Relaxed surfaces of VC (Fm-3m)

Miller indices refer to the conventional cell with roughly a = 4.1 Å. A slab's termination, or an adsorbate's site, needn't be the most stable one. Unless it was free, the lattice is the bulk crystal's, which may come from another functional.

A (100) slab (5 C and 5 V atoms), relaxed in r2SCAN:
10
Lattice="2.9306 0 0 0 2.9306 0 0 0 22.8489" pbc="T T F"
C 1.465 1.465 7.235
V 0 0 7.407
C 0 0 9.336
V 1.465 1.465 9.376
V 0 0 11.424
C 1.465 1.465 11.424
C 0 0 13.512
V 1.465 1.465 13.473
V 0 0 15.442
C 1.465 1.465 15.614

A (100) slab with O added as an adsorbate (25 C, 1 O and 25 V atoms), relaxed in r2SCAN with the first 30 atoms held:
51
Lattice="2.9306 5.8611 0 -5.8611 2.9306 0 0 0 22.8489" pbc="T T F"
C -1.465 1.465 5.985
C -4.396 4.396 5.985
C -1.465 4.396 5.985
C 1.465 4.396 5.985
C -1.465 7.326 5.985
V 0 0 6.157
V -2.931 2.931 6.157
V 0 2.931 6.157
V -2.931 5.861 6.157
V 0 5.861 6.157
C 0 0 8.086
V -1.465 1.465 8.126
C -2.931 2.931 8.086
C 0 2.931 8.086
V -4.396 4.396 8.126
V -1.465 4.396 8.126
V 1.465 4.396 8.126
C -2.931 5.861 8.086
C 0 5.861 8.086
V -1.465 7.326 8.126
V 0 0 10.174
C -1.465 1.465 10.174
V -2.931 2.931 10.174
V 0 2.931 10.174
C -4.396 4.396 10.174
C -1.465 4.396 10.174
C 1.465 4.396 10.174
V -2.931 5.861 10.174
V 0 5.861 10.174
C -1.465 7.326 10.174
V -1.406 1.478 12.228
C -2.936 2.928 12.247
V 1.467 4.345 12.217
V -4.395 4.406 12.193
V -1.498 4.389 12.201
C -2.924 5.856 12.249
V -1.491 7.356 12.215
C 0.002 2.935 12.259
C 0.003 5.864 12.251
C 2.926 5.86 12.266
V -2.89 2.893 14.168
V -0.031 2.991 14.21
V 2.87 5.803 14.219
V -2.857 5.884 14.18
V -0.002 5.876 14.168
C -1.505 1.459 14.293
C -1.431 4.383 14.353
C 1.491 4.404 14.399
C -1.451 7.326 14.396
C -4.298 4.408 14.667
O 0.686 1.475 15.616

A (100) slab with O added as an adsorbate (25 C, 1 O and 25 V atoms), relaxed in r2SCAN with the first 30 atoms held:
51
Lattice="2.9306 5.8611 0 -5.8611 2.9306 0 0 0 22.8489" pbc="T T F"
C -1.465 1.465 5.985
C -4.396 4.396 5.985
C -1.465 4.396 5.985
C 1.465 4.396 5.985
C -1.465 7.326 5.985
V 0 0 6.157
V -2.931 2.931 6.157
V 0 2.931 6.157
V -2.931 5.861 6.157
V 0 5.861 6.157
C 0 0 8.086
V -1.465 1.465 8.126
C -2.931 2.931 8.086
C 0 2.931 8.086
V -4.396 4.396 8.126
V -1.465 4.396 8.126
V 1.465 4.396 8.126
C -2.931 5.861 8.086
C 0 5.861 8.086
V -1.465 7.326 8.126
V 0 0 10.174
C -1.465 1.465 10.174
V -2.931 2.931 10.174
V 0 2.931 10.174
C -4.396 4.396 10.174
C -1.465 4.396 10.174
C 1.465 4.396 10.174
V -2.931 5.861 10.174
V 0 5.861 10.174
C -1.465 7.326 10.174
V -1.42 1.394 12.213
V -4.467 4.35 12.213
V -1.465 4.396 12.211
V 1.536 4.442 12.213
V -1.511 7.397 12.213
C 0 0 12.255
C -2.93 2.931 12.26
C -0.001 2.931 12.26
C -2.93 5.86 12.26
C -0.001 5.86 12.26
V -2.932 2.931 14.185
V 0 2.929 14.185
V -2.93 5.863 14.185
V 0.002 5.861 14.185
C -1.465 4.396 14.326
C -1.474 1.486 14.37
C -4.376 4.405 14.37
C 1.445 4.387 14.37
C -1.456 7.306 14.37
V 0 0 14.817
O 0 0 16.392

A (100) slab (25 C and 25 V atoms), relaxed in r2SCAN with the first 30 atoms held:
50
Lattice="2.9306 5.8611 0 -5.8611 2.9306 0 0 0 22.8489" pbc="T T F"
C -1.465 1.465 5.985
C -4.396 4.396 5.985
C -1.465 4.396 5.985
C 1.465 4.396 5.985
C -1.465 7.326 5.985
V 0 0 6.157
V -2.931 2.931 6.157
V 0 2.931 6.157
V -2.931 5.861 6.157
V 0 5.861 6.157
C 0 0 8.086
V -1.465 1.465 8.126
C -2.931 2.931 8.086
C 0 2.931 8.086
V -4.396 4.396 8.126
V -1.465 4.396 8.126
V 1.465 4.396 8.126
C -2.931 5.861 8.086
C 0 5.861 8.086
V -1.465 7.326 8.126
V 0 0 10.174
C -1.465 1.465 10.174
V -2.931 2.931 10.174
V 0 2.931 10.174
C -4.396 4.396 10.174
C -1.465 4.396 10.174
C 1.465 4.396 10.174
V -2.931 5.861 10.174
V 0 5.861 10.174
C -1.465 7.326 10.174
V -1.464 1.462 12.218
V -4.399 4.395 12.218
V -1.465 4.396 12.217
V 1.469 4.397 12.218
V -1.466 7.33 12.218
C 0 0 12.262
C -2.93 2.93 12.263
C 0 2.932 12.263
C -2.931 5.86 12.263
C -0.001 5.861 12.263
V 0 0 14.192
V -2.93 2.931 14.192
V 0 2.931 14.192
V -2.93 5.861 14.192
V 0 5.861 14.192
C -1.465 1.466 14.368
C -4.395 4.396 14.368
C -1.465 4.396 14.364
C 1.465 4.396 14.368
C -1.465 7.326 14.368

A (100) slab (25 C and 25 V atoms), relaxed in HSE06+D4 with the first 30 atoms held:
50
Lattice="2.9306 5.8611 0 -5.8611 2.9306 0 0 0 22.8489" pbc="T T F"
C -1.465 1.465 5.985
C -4.396 4.396 5.985
C -1.465 4.396 5.985
C 1.465 4.396 5.985
C -1.465 7.326 5.985
V 0 0 6.157
V -2.931 2.931 6.157
V 0 2.931 6.157
V -2.931 5.861 6.157
V 0 5.861 6.157
C 0 0 8.086
V -1.465 1.465 8.126
C -2.931 2.931 8.086
C 0 2.931 8.086
V -4.396 4.396 8.126
V -1.465 4.396 8.126
V 1.465 4.396 8.126
C -2.931 5.861 8.086
C 0 5.861 8.086
V -1.465 7.326 8.126
V 0 0 10.174
C -1.465 1.465 10.174
V -2.931 2.931 10.174
V 0 2.931 10.174
C -4.396 4.396 10.174
C -1.465 4.396 10.174
C 1.465 4.396 10.174
V -2.931 5.861 10.174
V 0 5.861 10.174
C -1.465 7.326 10.174
C 0 0 12.211
V -1.465 1.465 12.182
C -2.931 2.931 12.211
C 0 2.931 12.211
V -4.396 4.396 12.182
V -1.465 4.396 12.182
V 1.465 4.396 12.182
C -2.931 5.861 12.211
C 0 5.861 12.211
V -1.465 7.326 12.182
V 0 0 14.109
V -2.931 2.931 14.109
V 0 2.931 14.109
V -2.931 5.861 14.109
V 0 5.861 14.109
C -1.465 1.465 14.281
C -4.396 4.396 14.281
C -1.465 4.396 14.281
C 1.465 4.396 14.281
C -1.465 7.326 14.281

A (100) slab with O added as an adsorbate (25 C, 1 O and 25 V atoms), relaxed in HSE06+D4 with the first 30 atoms held:
51
Lattice="2.9306 5.8611 0 -5.8611 2.9306 0 0 0 22.8489" pbc="T T F"
C -1.465 1.465 5.985
C -4.396 4.396 5.985
C -1.465 4.396 5.985
C 1.465 4.396 5.985
C -1.465 7.326 5.985
V 0 0 6.157
V -2.931 2.931 6.157
V 0 2.931 6.157
V -2.931 5.861 6.157
V 0 5.861 6.157
C 0 0 8.086
V -1.465 1.465 8.126
C -2.931 2.931 8.086
C 0 2.931 8.086
V -4.396 4.396 8.126
V -1.465 4.396 8.126
V 1.465 4.396 8.126
C -2.931 5.861 8.086
C 0 5.861 8.086
V -1.465 7.326 8.126
V 0 0 10.174
C -1.465 1.465 10.174
V -2.931 2.931 10.174
V 0 2.931 10.174
C -4.396 4.396 10.174
C -1.465 4.396 10.174
C 1.465 4.396 10.174
V -2.931 5.861 10.174
V 0 5.861 10.174
C -1.465 7.326 10.174
C 0 0 12.217
V -1.41 1.378 12.173
C -2.929 2.935 12.208
C -0.005 2.932 12.208
V -4.483 4.34 12.173
V -1.465 4.396 12.16
V 1.552 4.451 12.173
C -2.926 5.86 12.208
C -0.001 5.856 12.208
V -1.521 7.413 12.173
V -2.929 2.934 14.1
V -0.003 2.932 14.1
V -2.927 5.86 14.1
V -0.001 5.858 14.1
C -1.465 4.396 14.244
C -1.479 1.491 14.282
C -4.37 4.41 14.282
C 1.44 4.382 14.282
C -1.452 7.301 14.282
V 0 0 14.7
O 0 0 16.257
